Relaxed surfaces of LiTa3TiN5 (C2/m)

Miller indices refer to the conventional cell with roughly a = 5.2 Å, b = 14.9 Å, c = 10.3 Å, beta = 90.1°. A slab's termination, or an adsorbate's site, needn't be the most stable one. Unless it was free, the lattice is the bulk crystal's, which may come from another functional.

A (101) slab (20 Li, 100 N, 60 Ta and 20 Ti atoms), relaxed in r2SCAN:
200
Lattice="11.5266 0 0 0 14.9472 0 0 0 26.8169" pbc="T T F"
N 1.897 4.704 7.45
N 1.897 10.243 7.45
N 2.61 0 7.673
N 5.258 4.385 7.929
N 5.258 10.563 7.929
N 6.783 7.474 8.221
Ta 0.757 0 8.521
N 10.806 1.564 8.489
Ta 0.836 3.099 8.496
Ta 0.695 5.917 8.514
N 10.814 7.474 8.465
Ta 0.695 9.03 8.514
Ta 0.836 11.848 8.496
N 10.806 13.383 8.489
Ti 3.459 4.388 8.562
N 10.743 4.448 8.593
Li 9.353 6.005 8.589
Li 9.353 8.943 8.589
N 10.743 10.5 8.593
Ti 3.459 10.559 8.562
Li 9.22 0 8.778
Ti 3.417 1.384 8.76
N 7.719 1.551 8.829
N 7.719 13.396 8.829
Ti 3.417 13.563 8.76
Ta 9.192 2.903 8.919
Li 3.453 7.474 8.899
Ta 9.192 12.045 8.919
N 7.765 4.432 9.033
N 7.765 10.515 9.033
Ta 6.142 5.848 9.051
Ta 6.142 9.099 9.051
Ta 6.275 0 9.219
Ta 6.098 2.948 9.17
Ta 6.098 11.999 9.17
N 1.599 7.474 9.713
N 1.613 1.532 9.775
N 1.613 13.415 9.775
N 1.579 4.477 9.917
N 1.579 10.471 9.917
N 4.181 0 10.022
N 4.177 5.933 9.982
N 4.177 9.015 9.982
N 4.153 2.988 10.063
N 4.153 11.959 10.063
Ta 11.165 1.456 10.734
Ta 11.089 7.474 10.749
Ta 11.165 13.491 10.734
Ta 11.144 4.488 10.751
Ta 11.144 10.459 10.751
N 9.675 0 10.943
N 9.549 2.974 10.859
N 9.539 5.992 10.919
N 9.539 8.955 10.919
N 9.549 11.974 10.859
Ti 2.364 6.025 11.043
Ti 2.364 8.922 11.043
Li 2.321 0 11.133
Li 8.087 1.279 11.112
Ti 2.387 2.938 11.072
Ta 8.046 4.663 11.109
Ta 8.046 10.284 11.109
Ti 2.387 12.01 11.072
Li 8.087 13.668 11.112
N 6.492 0 11.165
N 6.56 5.981 11.207
N 6.56 8.966 11.207
N 6.568 3 11.322
Li 8.071 7.474 11.335
N 6.568 11.947 11.322
Ta 4.979 1.487 11.436
Ta 5.027 7.474 11.394
Ta 4.979 13.461 11.436
Ta 4.951 4.487 11.472
Ta 4.951 10.46 11.472
N 0.446 0 12.138
N 0.471 2.988 12.108
N 0.435 5.98 12.097
N 0.435 8.967 12.097
N 0.471 11.96 12.108
N 3.041 7.474 12.337
N 3.011 1.511 12.427
N 2.994 4.482 12.413
N 2.994 10.465 12.413
N 3.011 13.436 12.427
Ta 9.972 0 13.04
Ta 10.01 2.99 13.022
Ta 10.01 11.958 13.022
Ta 9.984 6.011 13.086
Ta 9.984 8.936 13.086
N 8.42 1.51 13.221
N 8.402 4.475 13.199
N 8.402 10.472 13.199
N 8.42 13.437 13.221
N 8.498 7.474 13.33
Li 6.92 0 13.408
Ti 1.157 1.479 13.408
Ta 6.92 2.841 13.408
Ti 1.157 4.587 13.408
Li 6.92 6.2 13.408
Li 1.157 7.474 13.408
Li 6.92 8.747 13.408
Ti 1.157 10.36 13.408
Ta 6.92 12.106 13.408
Ti 1.157 13.468 13.408
N 5.342 7.474 13.487
N 5.42 1.51 13.595
N 5.438 4.475 13.618
N 5.438 10.472 13.618
N 5.42 13.437 13.595
Ta 3.856 6.011 13.731
Ta 3.856 8.936 13.731
Ta 3.868 0 13.777
Ta 3.83 2.99 13.795
Ta 3.83 11.958 13.795
N 10.829 1.511 14.39
N 10.846 4.482 14.404
N 10.846 10.465 14.404
N 10.829 13.436 14.39
N 10.799 7.474 14.48
N 1.868 0 14.679
N 1.843 2.988 14.709
N 1.878 5.98 14.72
N 1.878 8.967 14.72
N 1.843 11.96 14.709
Ta 8.889 4.487 15.345
Ta 8.889 10.46 15.345
Ta 8.861 1.487 15.381
Ta 8.813 7.474 15.423
Ta 8.861 13.461 15.381
N 7.272 3 15.495
Li 5.769 7.474 15.482
N 7.272 11.947 15.495
N 7.28 5.981 15.61
N 7.28 8.966 15.61
N 7.348 0 15.651
Li 11.519 0 15.684
Li 5.753 1.279 15.704
Ti 11.453 2.938 15.745
Ta 5.794 4.663 15.708
Ta 5.794 10.284 15.708
Ti 11.453 12.01 15.745
Li 5.753 13.668 15.704
Ti 11.476 6.025 15.774
Ti 11.476 8.922 15.774
N 4.165 0 15.874
N 4.301 5.992 15.897
N 4.301 8.955 15.897
N 4.291 2.974 15.958
N 4.291 11.974 15.958
Ta 2.675 1.456 16.083
Ta 2.696 4.488 16.066
Ta 2.751 7.474 16.068
Ta 2.696 10.459 16.066
Ta 2.675 13.491 16.083
N 9.659 0 16.795
N 9.687 2.988 16.754
N 9.663 5.933 16.835
N 9.663 9.015 16.835
N 9.687 11.959 16.754
N 0.735 4.477 16.9
N 0.735 10.471 16.9
N 0.701 1.532 17.042
N 0.701 13.415 17.042
N 0.714 7.474 17.104
Ta 7.565 0 17.598
Ta 7.742 2.948 17.647
Ta 7.742 11.999 17.647
N 6.075 4.432 17.783
Ta 7.699 5.848 17.766
Ta 7.699 9.099 17.766
N 6.075 10.515 17.783
Ta 4.648 2.903 17.898
Li 10.387 7.474 17.917
Ta 4.648 12.045 17.898
Li 4.62 0 18.039
N 6.121 1.551 17.988
N 6.121 13.396 17.988
Ti 10.423 1.384 18.057
Ti 10.423 13.563 18.057
N 3.097 4.448 18.224
Li 4.487 6.005 18.228
Li 4.487 8.943 18.228
N 3.097 10.5 18.224
Ta 1.556 0 18.295
N 3.034 1.564 18.328
Ta 1.477 3.099 18.32
Ti 10.381 4.388 18.255
Ta 1.618 5.917 18.303
Ta 1.618 9.03 18.303
Ti 10.381 10.559 18.255
Ta 1.477 11.848 18.32
N 3.034 13.383 18.328
N 3.026 7.474 18.352
N 7.057 7.474 18.596
N 8.582 4.385 18.888
N 8.582 10.563 18.888
N 11.23 0 19.143
N 0.417 4.704 19.366
N 0.417 10.243 19.366

A (021) slab (8 Li, 40 N, 24 Ta and 8 Ti atoms), relaxed in r2SCAN with the first 29 atoms held:
80
Lattice="5.1733 0 0 2.5454 12.7428 0 0 0 26.9097" pbc="T T F"
Ta 5.974 12.385 11.403
N 3.426 4.517 11.531
Ti 5.153 9.409 11.645
N 4.291 1.616 11.795
Ta 4.277 6.471 11.991
N 4.271 11.283 12.206
N 3.442 8.466 12.417
Li 5.173 3.648 12.488
Ta 0.842 0.516 12.61
N 6.008 5.503 12.692
Ti 2.566 10.266 12.828
N 1.747 2.468 13.015
Ta 1.692 7.352 13.166
N 6.857 12.152 13.406
Li 2.587 4.383 13.503
N 6.035 9.357 13.6
Ta 3.481 1.414 13.841
N 3.426 6.299 13.992
Ti 5.153 11.243 14.178
N 4.339 3.263 14.314
Ta 4.331 8.25 14.396
Li 5.173 5.118 14.519
N 1.731 0.301 14.59
N 3.448 10.226 14.801
Ta 0.896 2.295 15.015
N 6.055 7.151 15.211
Ti 2.566 12.1 15.361
N 1.747 4.25 15.476
Ta 6.918 9.125 15.604
Li 0.445 0.034 7.483
N 3.272 5.063 7.612
N 0.989 2.008 7.964
Ta 3.384 9.699 8.001
N 4.401 11.46 8.073
Ti 2.56 6.712 8.227
Ta 1.937 3.817 8.396
N 6.806 8.695 8.398
Li 2.629 0.757 8.577
N 6.024 5.802 8.748
Ta 6.074 10.624 9.03
N 3.468 2.796 9.23
Ti 5.234 7.733 9.237
N 6.923 12.61 9.341
Ta 4.311 4.777 9.538
Ta 5.233 1.741 9.612
N 4.311 9.536 9.81
N 3.441 6.673 9.975
Ta 3.443 11.506 10.179
N 0.891 3.616 10.284
Li 2.592 8.511 10.529
N 1.703 0.756 10.602
Ta 1.685 5.614 10.788
N 6.879 10.45 10.984
Ta 2.622 2.682 11.245
N 5.978 7.592 11.155
N 4.364 1.173 15.844
Ta 2.549 6.104 15.777
N 6.002 11.063 16.005
Ta 3.477 3.145 16.211
N 3.488 8.006 16.411
Li 2.576 0.254 16.481
N 4.269 5.158 16.747
Ta 4.275 9.996 16.842
N 1.722 2.085 17.022
N 3.402 11.981 17.18
Ta 0.845 3.978 17.461
Ta 5.109 7.053 17.495
N 5.999 8.914 17.602
Ti 5.099 1.024 17.775
N 1.685 5.945 17.772
Ta 6.812 10.883 17.96
N 4.307 2.949 18.248
N 3.525 0.065 18.602
Ta 3.215 4.938 18.605
Ti 2.595 2.05 18.773
Li 2.685 8.162 18.872
N 3.256 10.12 18.929
Ta 4.304 11.813 19.003
N 4.173 6.656 19.077
N 1.873 3.673 19.39
